Relaxed structures from a DFT study of SiClI2 adsorbed on Si-terminated C54-TiSi2(111)

They can include metastable forms and reference structures, such as a clean host or a free molecule. Learned potentials proposed many of the starting structures, and made any amorphous part.

A slab (ClI2Si49Ti24), relaxed in rev-vdW-DF2 with the first 30 atoms held:
76
Lattice="11.8869 0 0 -3.2621 11.4608 0 0 0 22.5" pbc="T T F"
Si 0.07 2.651 6
Si 6.014 2.651 6
Si 2.945 6.471 6
Si 8.889 6.471 6
Si -0.123 10.292 6
Si 5.82 10.292 6
Si 3.042 1.896 6.934
Si 8.986 1.896 6.934
Si -0.026 5.716 6.934
Si 5.917 5.716 6.934
Si 2.849 9.536 6.934
Si 8.792 9.536 6.934
Ti 5.072 0.384 7.256
Ti 11.016 0.384 7.256
Ti 2.004 4.204 7.256
Ti 7.947 4.204 7.256
Ti -1.065 8.024 7.256
Ti 4.879 8.024 7.256
Ti -0.968 3.448 8.19
Ti 4.975 3.448 8.19
Ti 1.907 7.269 8.19
Ti 7.85 7.269 8.19
Ti -1.162 11.089 8.19
Ti 4.782 11.089 8.19
Si 1.062 1.936 8.512
Si 7.005 1.936 8.512
Si 3.937 5.757 8.512
Si 9.88 5.757 8.512
Si 0.868 9.577 8.512
Si 6.812 9.577 8.512
Si 9.927 1.223 9.439
Si 4 1.212 9.456
Si 0.925 5.031 9.457
Si 6.87 5.031 9.459
Si 3.796 8.844 9.457
Si -2.139 8.85 9.459
Si 2.919 3.451 9.732
Si 8.866 3.462 9.733
Si -0.144 7.276 9.738
Si 5.79 7.27 9.731
Si 2.733 11.095 9.735
Si 8.667 11.093 9.734
Si -0.066 2.704 10.549
Si 5.893 2.703 10.542
Si 2.815 6.515 10.543
Si 8.773 6.512 10.542
Si -0.231 10.346 10.532
Si 5.703 10.353 10.525
Ti 1.994 1.185 11.124
Ti 7.936 1.189 11.134
Ti -1.079 5.006 11.123
Ti 4.867 5.005 11.126
Ti 1.8 8.826 11.143
Ti 7.736 8.808 11.105
Ti 10.882 0.433 11.941
Ti 4.929 0.452 11.892
Ti 1.851 4.26 11.895
Ti 7.813 4.261 11.903
Ti -1.202 8.088 11.903
Ti 4.732 8.081 11.903
Si 3.813 2.752 12.264
Si 9.807 2.76 12.251
Si 0.743 6.564 12.267
Si 6.689 6.563 12.254
Si -2.346 10.37 12.255
Si 3.622 10.399 12.26
Si 6.155 2.597 12.904
Si 3.077 6.42 12.905
Si 9.014 6.451 12.906
Si 5.942 10.217 12.867
Si -0.02 10.273 12.896
Si 0.284 2.523 12.954
Si 11.074 0.087 14.479
Cl 8.133 9.687 15.434
I 1.127 1.479 15.617
I 9.118 1.05 15.797

A slab (ClI2Si49Ti24), relaxed in rev-vdW-DF2 with the first 30 atoms held:
76
Lattice="11.8869 0 0 -3.2621 11.4608 0 0 0 22.5" pbc="T T F"
Si 0.07 2.651 6
Si 6.014 2.651 6
Si 2.945 6.471 6
Si 8.889 6.471 6
Si -0.123 10.292 6
Si 5.82 10.292 6
Si 3.042 1.896 6.934
Si 8.986 1.896 6.934
Si -0.026 5.716 6.934
Si 5.917 5.716 6.934
Si 2.849 9.536 6.934
Si 8.792 9.536 6.934
Ti 5.072 0.384 7.256
Ti 11.016 0.384 7.256
Ti 2.004 4.204 7.256
Ti 7.947 4.204 7.256
Ti -1.065 8.024 7.256
Ti 4.879 8.024 7.256
Ti -0.968 3.448 8.19
Ti 4.975 3.448 8.19
Ti 1.907 7.269 8.19
Ti 7.85 7.269 8.19
Ti -1.162 11.089 8.19
Ti 4.782 11.089 8.19
Si 1.062 1.936 8.512
Si 7.005 1.936 8.512
Si 3.937 5.757 8.512
Si 9.88 5.757 8.512
Si 0.868 9.577 8.512
Si 6.812 9.577 8.512
Si 3.983 1.224 9.437
Si 9.944 1.21 9.457
Si 0.925 5.031 9.458
Si 6.869 5.03 9.457
Si -2.147 8.844 9.456
Si 3.806 8.851 9.458
Si 8.863 3.449 9.733
Si 2.921 3.464 9.73
Si -0.153 7.271 9.728
Si 5.801 7.276 9.739
Si 2.725 11.092 9.735
Si 8.677 11.094 9.733
Si -0.053 2.705 10.54
Si 5.879 2.702 10.549
Si 2.83 6.513 10.541
Si 8.758 6.516 10.543
Si 5.713 10.343 10.532
Si -0.241 10.363 10.538
Ti 1.988 1.196 11.126
Ti 7.938 1.182 11.125
Ti -1.078 5.004 11.126
Ti 4.866 5.006 11.122
Ti 1.794 8.811 11.102
Ti 7.747 8.828 11.146
Ti 4.928 0.434 11.935
Ti 10.884 0.447 11.895
Ti 1.869 4.262 11.902
Ti 7.795 4.257 11.897
Ti -1.212 8.073 11.902
Ti 4.742 8.088 11.903
Si 3.859 2.763 12.237
Si 0.749 6.562 12.245
Si 9.757 2.746 12.264
Si 6.688 6.563 12.267
Si -2.288 10.4 12.255
Si 3.59 10.369 12.267
Si 6.226 2.519 12.949
Si 0.211 2.6 12.9
Si 9.021 6.415 12.905
Si 3.073 6.452 12.905
Si 0.049 10.159 12.891
Si 5.917 10.283 12.895
Si 5.065 0.177 14.485
Cl 3.496 1.126 15.548
I 7.077 1.427 15.639
I 1.939 9.38 15.654

A slab (ClI2Si49Ti24), relaxed in rev-vdW-DF2 with the first 30 atoms held:
76
Lattice="11.8869 0 0 -3.2621 11.4608 0 0 0 22.5" pbc="T T F"
Si 0.07 2.651 6
Si 6.014 2.651 6
Si 2.945 6.471 6
Si 8.889 6.471 6
Si -0.123 10.292 6
Si 5.82 10.292 6
Si 3.042 1.896 6.934
Si 8.986 1.896 6.934
Si -0.026 5.716 6.934
Si 5.917 5.716 6.934
Si 2.849 9.536 6.934
Si 8.792 9.536 6.934
Ti 5.072 0.384 7.256
Ti 11.016 0.384 7.256
Ti 2.004 4.204 7.256
Ti 7.947 4.204 7.256
Ti -1.065 8.024 7.256
Ti 4.879 8.024 7.256
Ti -0.968 3.448 8.19
Ti 4.975 3.448 8.19
Ti 1.907 7.269 8.19
Ti 7.85 7.269 8.19
Ti -1.162 11.089 8.19
Ti 4.782 11.089 8.19
Si 1.062 1.936 8.512
Si 7.005 1.936 8.512
Si 3.937 5.757 8.512
Si 9.88 5.757 8.512
Si 0.868 9.577 8.512
Si 6.812 9.577 8.512
Si 9.924 1.224 9.44
Si 3.999 1.211 9.457
Si 0.927 5.029 9.461
Si 6.867 5.032 9.456
Si 3.797 8.844 9.454
Si -2.137 8.85 9.458
Si 2.922 3.451 9.735
Si 8.867 3.463 9.738
Si -0.143 7.273 9.741
Si 5.79 7.272 9.727
Si 2.732 11.095 9.73
Si 8.664 11.091 9.736
Si -0.054 2.687 10.528
Si 5.888 2.708 10.54
Si 2.816 6.517 10.543
Si 8.773 6.509 10.543
Si -0.228 10.341 10.529
Si 5.695 10.363 10.553
Ti 2.003 1.179 11.126
Ti 7.924 1.195 11.109
Ti -1.076 4.995 11.14
Ti 4.863 5.007 11.124
Ti 1.808 8.83 11.147
Ti 7.737 8.813 11.1
Ti 4.947 0.443 11.897
Ti 10.867 0.431 11.946
Ti 1.866 4.265 11.898
Ti 7.791 4.276 11.898
Ti -1.203 8.088 11.902
Ti 4.729 8.079 11.895
Si 6.686 6.572 12.244
Si 3.814 2.743 12.272
Si 9.727 2.753 12.257
Si 0.745 6.566 12.266
Si -2.351 10.37 12.26
Si 3.689 10.405 12.255
Si 0.194 2.613 12.88
Si 6.159 2.593 12.901
Si 3.079 6.424 12.906
Si 9.009 6.46 12.909
Si 6.032 10.138 12.941
Si -0.022 10.278 12.891
Si 11.188 0.204 14.491
Cl 1.102 0.689 15.512
I 7.414 9.357 15.58
I 9.502 1.666 15.741

A slab (ClI2Si49Ti24), relaxed in rev-vdW-DF2 with the first 30 atoms held:
76
Lattice="11.8869 0 0 -3.2621 11.4608 0 0 0 22.5" pbc="T T F"
Si 0.07 2.651 6
Si 6.014 2.651 6
Si 2.945 6.471 6
Si 8.889 6.471 6
Si -0.123 10.292 6
Si 5.82 10.292 6
Si 3.042 1.896 6.934
Si 8.986 1.896 6.934
Si -0.026 5.716 6.934
Si 5.917 5.716 6.934
Si 2.849 9.536 6.934
Si 8.792 9.536 6.934
Ti 5.072 0.384 7.256
Ti 11.016 0.384 7.256
Ti 2.004 4.204 7.256
Ti 7.947 4.204 7.256
Ti -1.065 8.024 7.256
Ti 4.879 8.024 7.256
Ti -0.968 3.448 8.19
Ti 4.975 3.448 8.19
Ti 1.907 7.269 8.19
Ti 7.85 7.269 8.19
Ti -1.162 11.089 8.19
Ti 4.782 11.089 8.19
Si 1.062 1.936 8.512
Si 7.005 1.936 8.512
Si 3.937 5.757 8.512
Si 9.88 5.757 8.512
Si 0.868 9.577 8.512
Si 6.812 9.577 8.512
Si 3.984 1.223 9.439
Si 9.944 1.212 9.457
Si 0.926 5.031 9.459
Si 6.868 5.031 9.457
Si -2.148 8.844 9.456
Si 3.805 8.85 9.459
Si 2.923 3.463 9.733
Si 8.863 3.451 9.732
Si -0.153 7.271 9.731
Si 5.799 7.276 9.738
Si 2.724 11.093 9.734
Si 8.676 11.096 9.735
Si -0.051 2.704 10.542
Si 5.877 2.704 10.548
Si 2.829 6.513 10.542
Si 8.759 6.516 10.543
Si 5.712 10.346 10.532
Si -0.24 10.354 10.525
Ti 1.993 1.189 11.134
Ti 7.937 1.185 11.125
Ti -1.077 5.005 11.126
Ti 4.865 5.006 11.124
Ti 1.793 8.809 11.105
Ti 7.743 8.826 11.143
Ti 4.937 0.434 11.94
Ti 10.873 0.453 11.892
Ti 1.869 4.262 11.902
Ti 7.795 4.262 11.894
Ti -1.212 8.082 11.903
Ti 4.74 8.089 11.903
Si 3.86 2.76 12.251
Si 9.756 2.752 12.265
Si 0.745 6.564 12.254
Si 6.686 6.564 12.268
Si -2.321 10.399 12.259
Si 3.597 10.372 12.257
Si 0.212 2.597 12.904
Si 9.02 6.42 12.904
Si 3.071 6.451 12.905
Si -0.001 10.216 12.868
Si 5.922 10.276 12.896
Si 6.225 2.528 12.951
Si 5.124 0.097 14.481
Cl 2.177 9.696 15.435
I 7.05 1.494 15.629
I 3.166 1.066 15.794

A slab (ClI2Si49Ti24), relaxed in rev-vdW-DF2 with the first 30 atoms held:
76
Lattice="11.8869 0 0 -3.2621 11.4608 0 0 0 22.5" pbc="T T F"
Si 0.07 2.651 6
Si 6.014 2.651 6
Si 2.945 6.471 6
Si 8.889 6.471 6
Si -0.123 10.292 6
Si 5.82 10.292 6
Si 3.042 1.896 6.934
Si 8.986 1.896 6.934
Si -0.026 5.716 6.934
Si 5.917 5.716 6.934
Si 2.849 9.536 6.934
Si 8.792 9.536 6.934
Ti 5.072 0.384 7.256
Ti 11.016 0.384 7.256
Ti 2.004 4.204 7.256
Ti 7.947 4.204 7.256
Ti -1.065 8.024 7.256
Ti 4.879 8.024 7.256
Ti -0.968 3.448 8.19
Ti 4.975 3.448 8.19
Ti 1.907 7.269 8.19
Ti 7.85 7.269 8.19
Ti -1.162 11.089 8.19
Ti 4.782 11.089 8.19
Si 1.062 1.936 8.512
Si 7.005 1.936 8.512
Si 3.937 5.757 8.512
Si 9.88 5.757 8.512
Si 0.868 9.577 8.512
Si 6.812 9.577 8.512
Si 0.915 5.044 9.437
Si 3.999 1.21 9.458
Si 9.934 1.203 9.456
Si 6.876 5.031 9.457
Si -2.143 8.851 9.458
Si 3.801 8.851 9.457
Si 2.919 3.451 9.736
Si 8.87 3.454 9.733
Si -0.147 7.284 9.73
Si 5.794 7.269 9.732
Si 2.732 11.096 9.739
Si 8.665 11.091 9.728
Si -0.048 2.723 10.538
Si 5.906 2.702 10.532
Si 2.81 6.522 10.55
Si 8.765 6.525 10.54
Si -0.239 10.333 10.541
Si 5.69 10.336 10.543
Ti 1.987 1.17 11.102
Ti 7.941 1.188 11.146
Ti -1.08 5.017 11.126
Ti 4.869 5.002 11.125
Ti 1.798 8.826 11.122
Ti 7.741 8.824 11.126
Ti 4.935 0.447 11.903
Ti 10.869 0.432 11.902
Ti 1.86 4.254 11.935
Ti 7.816 4.267 11.895
Ti -1.199 8.082 11.902
Ti 4.726 8.076 11.897
Si 0.793 6.583 12.238
Si -2.319 10.382 12.245
Si 3.784 2.728 12.266
Si 9.792 2.759 12.254
Si 6.688 6.567 12.264
Si 3.619 10.383 12.267
Si 0.242 2.517 12.89
Si 6.112 2.641 12.894
Si 9.029 6.421 12.9
Si 5.952 10.235 12.906
Si 0.004 10.272 12.905
Si 3.159 6.338 12.952
Si 1.988 3.994 14.485
Cl 0.415 4.933 15.552
I 3.99 5.268 15.639
I 2.146 1.74 15.657
